Relaxed surfaces of InZn5GaO8 (P2/m)

Miller indices refer to the conventional cell with roughly a = 5.7 Å, b = 3.3 Å, c = 19.2 Å, beta = 95.7°. A slab's termination, or an adsorbate's site, needn't be the most stable one. Unless it was free, the lattice is the bulk crystal's, which may come from another functional.

A (001) slab (2 Ga, 2 In, 16 O and 10 Zn atoms), relaxed in r2SCAN:
30
Lattice="3.2629 0 0 0 5.6677 0 0 0 31.6176" pbc="T T F"
O 0 0.092 7.168
O 1.631 2.756 7.243
Ga 0 1.867 7.616
Zn 1.631 4.757 7.554
O 0 1.897 9.526
O 1.631 4.729 9.583
Zn 1.631 2.865 10.177
Zn 0 5.652 10.17
O 0 0.01 12.142
O 1.631 2.833 12.136
Zn 0 1.889 12.764
Zn 1.631 4.728 12.755
O 0 1.889 14.718
O 1.631 4.722 14.714
In 0 0 15.809
In 1.631 2.834 15.809
O 1.631 0.946 16.903
O 0 3.779 16.9
Zn 1.631 0.94 18.863
Zn 0 3.779 18.854
O 1.631 2.834 19.481
O 0 5.658 19.476
Zn 0 0.015 21.447
Zn 1.631 2.803 21.441
O 1.631 0.939 22.034
O 0 3.771 22.092
Ga 0 3.801 24.002
Zn 1.631 0.911 24.064
O 1.631 2.911 24.375
O 0 5.576 24.45

A (110) slab (8 Ga, 8 In, 64 O and 40 Zn atoms), relaxed in r2SCAN:
120
Lattice="6.5398 0 0 -1.7224 19.1305 0 0 0 24.583" pbc="T T F"
O 1.647 1.177 7.191
O 4.904 1.156 7.172
O 1.608 6.376 7.417
O 4.905 6.492 7.448
O 4.903 10.184 7.502
O 1.526 10.28 7.528
Zn 1.577 8.282 7.598
Zn 1.648 2.999 7.691
Zn 4.886 2.962 7.699
Ga 4.888 8.297 7.799
O 1.555 15.412 7.938
O 4.835 15.442 7.914
In 3.275 0.133 8.046
In 0.008 0.156 8.052
Zn 1.557 13.563 8.062
Zn 4.846 13.601 8.057
Zn 0.002 5.768 8.246
O -0.012 3.711 8.295
O 3.277 3.764 8.33
Zn 3.237 5.845 8.264
Ga -0.047 10.617 8.423
Zn 3.203 10.724 8.377
O -0.083 12.626 8.494
O 3.214 12.739 8.588
O 3.257 8.353 8.663
O -0.058 8.505 8.691
Zn -0.075 16.073 8.707
Zn 3.195 16.073 8.696
O -0.083 18.063 8.832
O 3.194 18.065 8.832
O 3.277 1.04 10.01
O 0.01 1.058 10.02
Zn 0.01 3.044 10.244
Zn 3.268 2.997 10.249
O -0.011 5.938 10.289
O 3.288 6.174 10.342
O -0.115 10.625 10.349
O 3.252 10.343 10.409
Zn -0.03 7.909 10.498
Ga 3.254 8.135 10.481
Zn -0.082 13.262 10.53
Zn 3.199 13.359 10.534
O -0.085 15.263 10.606
O 3.203 15.333 10.613
In -0.08 19.003 10.871
In 3.194 19.002 10.873
O 1.65 3.524 11.176
O 4.898 3.478 11.17
Zn 1.653 5.518 11.232
Zn 4.889 5.462 11.234
Zn 1.581 10.747 11.308
Ga 4.836 10.651 11.299
O 1.65 8.25 11.422
O 4.858 8.451 11.372
O 4.806 12.635 11.411
O 1.575 12.766 11.429
Zn 1.548 15.869 11.524
Zn 4.84 15.88 11.535
O 1.554 17.856 11.72
O 4.831 17.856 11.725
O 1.643 0.834 12.858
O 4.919 0.835 12.863
Zn 1.634 2.81 13.048
Zn 4.925 2.822 13.059
O 4.899 5.925 13.154
O 1.667 6.056 13.172
O 1.616 10.24 13.211
O 4.823 10.441 13.161
Zn 4.892 7.943 13.275
Ga 1.638 8.04 13.284
Zn 1.585 13.229 13.349
Zn 4.82 13.173 13.351
O 1.575 15.213 13.413
O 4.823 15.167 13.407
In 1.557 18.819 13.71
In 4.831 18.818 13.712
O 0.019 3.427 13.977
O 3.271 3.357 13.97
Zn 3.274 5.332 14.049
Zn 0.016 5.429 14.053
Ga 3.22 10.556 14.102
Zn -0.037 10.782 14.085
O 0.049 8.066 14.234
O 3.222 8.348 14.174
O 3.186 12.516 14.241
O -0.056 12.752 14.294
Zn -0.076 15.646 14.339
Zn 3.206 15.694 14.334
O -0.076 17.633 14.563
O 3.196 17.651 14.573
O 0.016 0.628 15.751
O 3.279 0.626 15.751
Zn 0.008 2.618 15.876
Zn 3.279 2.618 15.887
O -0.008 10.186 15.892
O 3.216 10.337 15.92
O 3.26 5.952 15.995
O 0.016 6.065 16.089
Zn 3.27 7.967 16.206
Ga -0.02 8.073 16.16
Zn 3.237 12.846 16.319
Zn -0.069 12.923 16.337
O 3.196 14.927 16.253
O -0.055 14.98 16.288
Zn 1.627 5.09 16.526
Zn 4.917 5.127 16.521
In -0.074 18.535 16.531
In 3.198 18.558 16.537
O 4.918 3.278 16.645
O 1.639 3.249 16.669
Ga 1.585 10.394 16.784
Zn 1.587 15.729 16.884
Zn 4.825 15.692 16.892
Zn 4.896 10.409 16.985
O 4.948 8.411 17.055
O 1.571 8.507 17.081
O 1.569 12.199 17.135
O 4.866 12.315 17.166
O 1.57 17.535 17.412
O 4.826 17.514 17.392

A (20-1) slab (8 Ga, 8 In, 64 O and 40 Zn atoms), relaxed in r2SCAN:
120
Lattice="3.2629 0 0 0 38.2471 0 0 0 24.6313" pbc="T T F"
O 1.631 1.197 7.169
O 0 20.246 7.205
O 1.631 6.389 7.371
O 0 25.58 7.463
O 0 29.213 7.461
Zn 1.631 8.28 7.577
O 1.631 10.422 7.618
Zn 1.631 3.018 7.672
Zn 0 22.057 7.714
Ga 0 27.398 7.818
O 0 34.627 7.926
In 0 0.182 8.045
O 1.631 15.352 8.006
In 1.631 19.23 8.088
Zn 0 32.784 8.073
Zn 0 5.825 8.187
Zn 1.631 13.51 8.161
O 0 3.761 8.305
O 1.631 22.837 8.316
Zn 1.631 24.9 8.3
Zn 1.631 29.852 8.319
Ga 0 10.637 8.512
O 1.631 31.875 8.538
O 0 8.556 8.601
O 0 12.622 8.693
O 1.631 27.432 8.717
Zn 1.631 35.234 8.724
Zn 0 16.039 8.763
O 1.631 37.224 8.842
O 0 18.03 8.879
O 0 1.095 10.013
O 1.631 20.162 10.041
Zn 0 3.062 10.227
O 0 6.233 10.249
Zn 1.631 22.139 10.273
O 1.631 25.037 10.344
Ga 0 8.184 10.404
O 0 10.36 10.406
O 1.631 29.698 10.428
Zn 1.631 32.382 10.534
Zn 0 13.379 10.647
Zn 1.631 27.007 10.574
O 1.631 34.39 10.621
O 0 15.351 10.688
In 0 19.004 10.922
In 1.631 38.161 10.867
O 1.631 3.598 11.133
Zn 1.631 5.602 11.163
O 0 22.579 11.219
O 1.631 8.305 11.318
Zn 0 24.558 11.301
Ga 0 29.744 11.323
Zn 1.631 10.78 11.371
O 1.631 12.784 11.51
O 0 27.567 11.457
O 0 31.749 11.459
Zn 0 35.031 11.514
Zn 1.631 15.883 11.631
O 0 37.01 11.718
O 1.631 17.868 11.788
O 1.631 0.88 12.843
O 0 19.985 12.913
Zn 1.631 2.865 13.001
O 1.631 5.964 13.121
Zn 0 21.963 13.117
O 0 25.246 13.172
O 0 29.427 13.174
Zn 1.631 7.968 13.26
O 1.631 10.442 13.313
Ga 0 27.25 13.309
Zn 0 32.437 13.331
O 0 34.415 13.412
Zn 1.631 13.146 13.468
O 1.631 15.149 13.498
In 0 37.991 13.709
In 1.631 18.834 13.764
O 0 3.397 13.943
Zn 0 5.368 13.984
O 1.631 22.604 14.011
Zn 1.631 24.612 14.098
Zn 1.631 29.987 14.057
O 0 8.387 14.225
Ga 0 10.563 14.228
O 1.631 27.297 14.204
O 1.631 31.957 14.288
O 0 12.515 14.382
Zn 0 15.685 14.404
Zn 1.631 34.855 14.359
O 0 17.652 14.618
O 1.631 36.832 14.59
O 0 0.717 15.752
O 1.631 19.771 15.79
Zn 0 2.708 15.868
O 0 6.125 15.938
Zn 1.631 21.76 15.908
O 1.631 29.562 15.914
O 0 10.191 16.03
Ga 0 8.11 16.12
O 1.631 25.12 16.093
O 0 14.986 16.326
Zn 1.631 27.142 16.312
Zn 1.631 32.094 16.332
O 1.631 34.157 16.316
Zn 0 12.922 16.445
Zn 1.631 5.237 16.47
In 1.631 37.765 16.543
O 1.631 3.395 16.625
In 0 18.565 16.586
Zn 0 24.21 16.558
O 0 22.367 16.705
Ga 0 29.596 16.814
Zn 0 34.938 16.917
O 1.631 8.325 17.013
Zn 1.631 15.729 16.959
Zn 1.631 10.467 17.054
O 0 27.781 17.17
O 0 31.414 17.169
O 1.631 12.358 17.26
O 0 36.749 17.427
O 1.631 17.55 17.463

A (010) slab (8 Ga, 8 In, 64 O and 40 Zn atoms), relaxed in r2SCAN with the first 60 atoms held:
120
Lattice="5.6677 0 0 -1.9874 19.1048 0 0 0 25.7601" pbc="T T F"
In 0 0 10.433
O 3.777 1.093 10.433
Zn 3.77 3.046 10.433
O -0.012 3.646 10.433
Zn -0.012 5.607 10.433
O 3.792 6.341 10.433
Ga 3.765 8.295 10.433
O -0.068 8.639 10.433
O 3.748 10.466 10.433
Ga -0.085 10.81 10.433
O -0.111 12.764 10.433
Zn 3.692 13.498 10.433
O 3.692 15.459 10.433
Zn -0.09 16.059 10.433
O -0.096 18.012 10.433
In 2.834 0 12.064
O 0.948 1.094 12.064
Zn 0.951 3.057 12.064
O 2.84 3.697 12.064
Zn 2.834 5.669 12.064
O 0.929 6.178 12.064
Zn 0.908 8.162 12.064
O 2.854 8.464 12.064
O 0.826 10.641 12.064
Zn 2.772 10.943 12.064
O 2.752 12.927 12.064
Zn 0.846 13.436 12.064
O 0.841 15.407 12.064
Zn 2.73 16.048 12.064
O 2.732 18.011 12.064
In 0 0 13.696
O 3.777 1.093 13.696
Zn 3.77 3.046 13.696
O -0.012 3.646 13.696
Zn -0.012 5.607 13.696
O 3.792 6.341 13.696
Ga 3.765 8.295 13.696
O -0.068 8.639 13.696
O 3.748 10.466 13.696
Ga -0.085 10.81 13.696
O -0.111 12.764 13.696
Zn 3.692 13.498 13.696
O 3.692 15.459 13.696
Zn -0.09 16.059 13.696
O -0.096 18.012 13.696
In 2.834 0 15.327
O 0.948 1.094 15.327
Zn 0.951 3.057 15.327
O 2.84 3.697 15.327
Zn 2.834 5.669 15.327
O 0.929 6.178 15.327
Zn 0.908 8.162 15.327
O 2.854 8.464 15.327
O 0.826 10.641 15.327
Zn 2.772 10.943 15.327
O 2.752 12.927 15.327
Zn 0.846 13.436 15.327
O 0.841 15.407 15.327
Zn 2.73 16.048 15.327
O 2.732 18.011 15.327
O 3.927 1.044 7.138
O 3.81 6.57 7.115
O 0.07 8.83 7.051
O 3.611 10.275 7.051
O -0.129 12.534 7.115
O -0.247 18.061 7.138
O 0.007 3.748 7.21
O 3.673 15.356 7.21
In 0 0 7.282
Ga 3.919 8.398 7.285
Ga -0.239 10.706 7.285
Zn -0.261 5.586 7.374
Zn 3.941 13.519 7.374
Zn 4.039 2.887 7.504
Zn -0.358 16.218 7.504
In 2.834 0 8.74
Zn 2.825 5.804 8.736
Zn 0.855 13.301 8.736
O 0.985 1.145 8.794
Zn 1.001 3.139 8.793
O 2.879 3.771 8.759
O 0.912 6.242 8.762
Zn 0.907 8.246 8.754
O 2.851 8.459 8.84
O 0.829 10.646 8.84
Zn 2.773 10.859 8.754
O 2.769 12.862 8.762
O 0.801 15.334 8.759
Zn 2.679 15.965 8.793
O 2.695 17.959 8.794
O 3.819 1.14 16.946
O -0.11 8.571 16.881
O 3.79 10.534 16.881
O -0.139 17.965 16.946
In 0 0 17.042
Zn 3.836 3.147 16.986
O 0.038 3.714 16.974
O 3.75 6.348 16.967
Ga 3.736 8.35 17.015
Ga -0.056 10.755 17.015
O -0.07 12.757 16.967
O 3.642 15.391 16.974
Zn -0.156 15.958 16.986
Zn -0.019 5.785 17.071
Zn 3.699 13.32 17.071
Zn 1.229 2.939 18.271
Zn 2.451 16.166 18.271
Zn 2.566 5.687 18.381
Zn 1.114 13.418 18.381
In 2.834 0 18.471
O 2.858 3.811 18.518
O 0.822 15.294 18.518
O 1.112 1.066 18.603
O 0.891 6.455 18.632
Zn 0.996 8.39 18.556
O 2.933 8.699 18.614
O 0.748 10.406 18.614
Zn 2.685 10.715 18.556
O 2.789 12.649 18.632
O 2.568 18.039 18.603

A (21-1) slab (10 Ga, 10 In, 80 O and 50 Zn atoms), relaxed in r2SCAN with the first 56 atoms held:
150
Lattice="8.6434 0 0 -3.7667 19.1155 0 0 0 25.2666" pbc="T T F"
O 3.103 8.495 10.685
O 3.094 3.731 10.833
Zn 3.09 5.702 10.763
In 3.09 0.036 10.953
Zn -0.677 13.485 11.142
O -0.681 15.456 11.072
O -0.69 10.692 11.22
O -2.527 18.071 11.347
O -0.623 6.233 11.447
Zn -0.636 8.216 11.365
Zn -2.522 16.119 11.417
O 6.107 12.825 11.511
O 8.034 1.153 11.632
Zn -0.608 3.115 11.568
Ga 6.124 10.873 11.596
O 6.135 8.704 11.682
Zn 6.172 5.675 11.825
O 6.172 3.715 11.891
In 6.18 0.072 12.022
Zn 2.421 13.584 12.218
O 2.421 15.543 12.153
Ga 2.469 8.386 12.447
O 2.458 10.555 12.362
O 0.56 18.105 12.412
O 2.486 6.433 12.533
Zn 0.558 16.144 12.476
Zn 2.472 3.139 12.626
O 0.573 13.025 12.597
O 2.476 1.187 12.697
Zn 0.586 11.043 12.679
O 0.64 8.567 12.823
Zn 0.627 5.773 12.902
O 0.63 3.803 12.972
In 0.626 0.107 13.091
O 5.499 15.527 13.21
Zn 5.503 13.557 13.28
O 5.49 10.763 13.359
Zn 5.544 8.287 13.503
O 3.653 18.143 13.485
O 5.557 6.305 13.585
O 3.643 12.897 13.649
Zn 3.658 16.191 13.555
Zn 5.572 3.186 13.706
Ga 3.661 10.944 13.735
O 5.57 1.225 13.77
O 3.672 8.775 13.82
O 3.708 3.787 14.029
Zn 3.709 5.746 13.964
In 3.716 0.143 14.16
O -0.042 15.615 14.291
Zn -0.042 13.655 14.357
O -0.006 10.626 14.5
Ga 0.006 8.457 14.586
Zn -1.905 16.215 14.614
O -1.904 18.177 14.55
O 0.023 6.505 14.671
O 4.303 5.181 7.041
O 4.246 1.149 7.365
Zn 4.175 3.179 7.428
O 2.241 3.399 7.666
In 2.524 0.172 7.847
Zn 2.598 5.305 7.775
O -1.18 10.174 7.968
O -1.235 15.283 7.986
O -2.885 18.075 8.073
O 7.318 6.475 8.205
Zn -1.505 13.459 8.229
Ga -1.452 8.307 8.318
O 5.495 12.6 8.327
O 7.39 1.045 8.423
Zn 5.564 5.65 8.382
O 5.371 8.607 8.537
Zn 5.617 10.7 8.461
Zn -2.76 16.24 8.482
Zn 7.363 2.887 8.728
In 5.546 0.193 8.789
O 5.629 3.609 8.78
O 1.805 15.362 9.023
O 1.774 10.338 9.062
O 0.033 18.071 9.139
O 1.85 6.337 9.192
Zn 1.818 8.338 9.228
Zn 0.053 16.083 9.206
O -0.064 12.644 9.329
Zn 1.641 13.535 9.291
Ga -0.012 10.664 9.366
Zn 1.792 3.079 9.472
O 1.812 1.122 9.609
Zn -0.069 5.801 9.569
O -0.091 8.522 9.586
O -0.013 3.802 9.801
In 4.856 19.095 9.79
Zn 4.85 13.402 9.975
O 4.912 15.446 9.975
O 3.004 18.065 10.209
O 4.95 6.334 10.343
Ga 4.908 8.288 10.302
O 4.886 10.524 10.298
Zn 3.04 16.091 10.288
Zn 2.985 10.893 10.45
Zn 4.917 3.111 10.52
O 3.016 12.908 10.469
O 4.917 1.146 10.617
Zn -1.877 11.153 14.737
Zn 0.027 3.273 14.8
O -1.891 13.169 14.791
O 0.008 1.283 14.908
O 6.837 8.659 15.004
O 6.802 3.916 15.131
Zn 6.801 5.963 15.108
In 6.824 0.185 15.302
O 2.913 10.806 15.433
O 3.072 15.569 15.37
Zn 3.152 13.575 15.487
O 1.184 18.194 15.641
Zn 3.168 8.461 15.732
Zn 1.233 16.217 15.681
Zn 1.386 5.846 15.844
O 3.2 6.449 15.755
Ga 1.186 11.244 15.8
O 1.187 13.119 15.814
O 3.001 1.336 15.914
Zn 2.992 3.343 15.884
O 1.205 8.413 16.049
O 1.215 4.001 16.124
In 1.233 0.172 16.298
Zn 4.41 16.41 16.418
O 6.223 10.817 16.538
O -2.482 15.639 16.512
Zn 5.896 3.131 16.612
Zn -2.615 13.576 16.635
O 4.351 18.255 16.677
O 6.175 6.756 16.829
Ga 6.096 8.648 16.825
Zn 4.589 5.777 16.928
Zn 4.278 11.048 16.922
O 4.243 12.961 16.929
O 6.038 1.294 17.042
O 4.325 9.093 17.141
O 4.319 3.949 17.198
In 4.287 0.313 17.257
Zn 0.25 13.833 17.398
O 0.542 15.672 17.438
O 0.665 10.887 17.523
Zn -1.096 16.571 17.483
Zn 0.352 8.916 17.584
Ga -1.172 11.125 17.834
O -1.193 18.439 17.808
O -1.285 12.942 18.038
O -1.351 9.238 18.272

A (210) slab (10 Ga, 10 In, 80 O and 50 Zn atoms), relaxed in r2SCAN with the first 59 atoms held:
150
Lattice="8.6434 0 0 -1.3032 19.1637 0 0 0 25.5475" pbc="T T F"
O 8.021 6.02 10.757
Zn 3.022 15.921 10.752
O 6.172 3.468 10.917
Zn 8.007 7.999 10.897
O 3.023 17.878 10.908
O -0.69 10.476 11.029
Zn 6.172 5.423 11.071
O 6.135 8.449 11.266
Zn -0.677 13.261 11.263
O 2.476 0.866 11.436
Ga 6.124 10.614 11.423
O -0.681 15.227 11.413
Zn 2.472 2.813 11.584
O 6.107 12.564 11.556
In -0.677 18.912 11.707
Zn 6.121 15.848 11.831
O 2.486 6.097 11.858
O 0.63 3.434 12.001
Ga 2.469 8.047 11.991
O 6.117 17.795 11.979
O 2.458 10.212 12.149
Zn 0.627 5.4 12.151
Zn 2.421 13.238 12.344
O 0.64 8.185 12.385
O 5.57 0.784 12.507
Zn 0.586 10.662 12.518
O 2.421 15.193 12.497
Zn 5.572 2.74 12.662
O 0.573 12.641 12.658
In 2.413 18.829 12.774
O 5.557 5.852 12.89
Zn 0.558 15.754 12.885
Zn 5.544 7.832 13.03
O 0.56 17.71 13.041
O 3.708 3.301 13.05
Zn 3.709 5.255 13.204
O 5.49 10.308 13.162
O 3.672 8.281 13.399
Zn 5.503 13.093 13.396
O 5.499 15.059 13.546
O 0.013 0.698 13.569
Ga 3.661 10.446 13.556
Zn 0.009 2.646 13.717
O 3.643 12.396 13.689
In 5.503 18.745 13.84
O 0.023 5.93 13.991
Zn 3.658 15.68 13.964
O 6.81 3.267 14.134
Ga 0.006 7.88 14.124
O 3.653 17.628 14.112
Zn 6.807 5.233 14.284
O -0.006 10.045 14.282
O 6.82 8.018 14.518
Zn -0.042 13.071 14.477
O 3.107 0.616 14.64
O -0.042 15.025 14.63
Zn 6.766 10.494 14.651
Zn 3.108 2.572 14.795
O 6.753 12.474 14.791
O 7.902 1.332 7.018
O 7.401 6.663 7.544
Zn 7.214 2.871 7.613
O 7.478 10.354 7.721
O 5.679 3.85 7.89
Ga 7.227 8.463 7.861
Zn 5.89 5.681 8.102
O 5.4 8.714 8.12
O 1.886 1.108 8.289
Zn 5.618 10.772 8.273
O 7.378 15.341 8.35
O 5.488 12.66 8.376
Zn 7.142 13.507 8.363
In -0.001 0.118 8.484
O 1.855 6.453 8.613
Zn 1.703 2.916 8.707
O -0.009 3.775 8.77
Zn 0.072 5.787 8.827
Zn 1.822 8.346 8.817
O 1.791 10.328 8.861
O 5.688 18.035 8.861
Zn 5.834 16.205 8.974
O -0.099 8.561 9.179
Ga -0.004 10.649 9.198
O 4.872 1.068 9.396
Zn 4.872 2.977 9.438
O -0.047 12.612 9.36
Zn 1.641 13.531 9.426
O 1.797 15.371 9.376
In 3.116 0.006 9.571
Zn 0.026 16.042 9.624
O 4.968 6.296 9.71
O -0.004 17.994 9.777
O 3.047 3.685 9.865
Zn 3.044 5.696 9.931
Ga 4.919 8.256 9.857
O 4.882 10.398 10.082
Zn 4.847 13.278 10.116
O 3.128 8.315 10.294
Zn 2.976 10.764 10.311
O 8.064 1.018 10.408
O 4.88 15.261 10.383
Zn 8.017 2.983 10.546
O 3 12.747 10.519
In 4.873 19.045 10.543
In -0.056 18.637 14.898
O 3.123 5.732 15.036
Zn 6.747 15.497 14.971
O 1.251 3.198 15.186
Zn 3.157 7.725 15.235
O 6.742 17.488 15.172
O 3 10.204 15.255
Zn 1.275 5.22 15.428
O 1.247 8.093 15.471
Zn 3.088 12.753 15.607
Ga 1.212 10.219 15.688
O 3.036 14.822 15.673
O 6.182 0.501 15.803
O 1.157 12.207 15.834
Zn 6.118 2.494 15.907
In 3.047 18.519 15.945
Zn 4.478 4.949 16.122
Zn 1.228 15.461 16.107
O 4.329 3.093 16.195
O 6.174 5.86 16.197
Ga 6.131 7.848 16.347
O 1.204 17.482 16.32
O 6.233 9.957 16.379
Zn 0.33 2.313 16.606
O 4.342 8.163 16.685
Zn 6.058 12.651 16.714
O 0.561 0.425 16.814
Zn 4.299 10.157 16.75
O 6.103 14.739 16.782
Zn 4.369 15.534 16.827
O 4.26 12.069 16.97
In 6.076 18.345 17.029
O 7.409 3.101 17.241
Zn 7.622 4.962 17.185
O 0.643 5.791 17.185
Zn 0.504 7.69 17.271
O 4.228 17.371 17.283
O 0.738 9.797 17.434
Zn 0.288 12.782 17.467
Ga 7.558 10.033 17.679
O 0.503 14.637 17.719
O 7.298 8.14 17.82
Zn 7.502 15.491 17.882
O 7.389 11.846 18.021
In 0.468 18.365 18.204
O 7.295 17.296 18.376
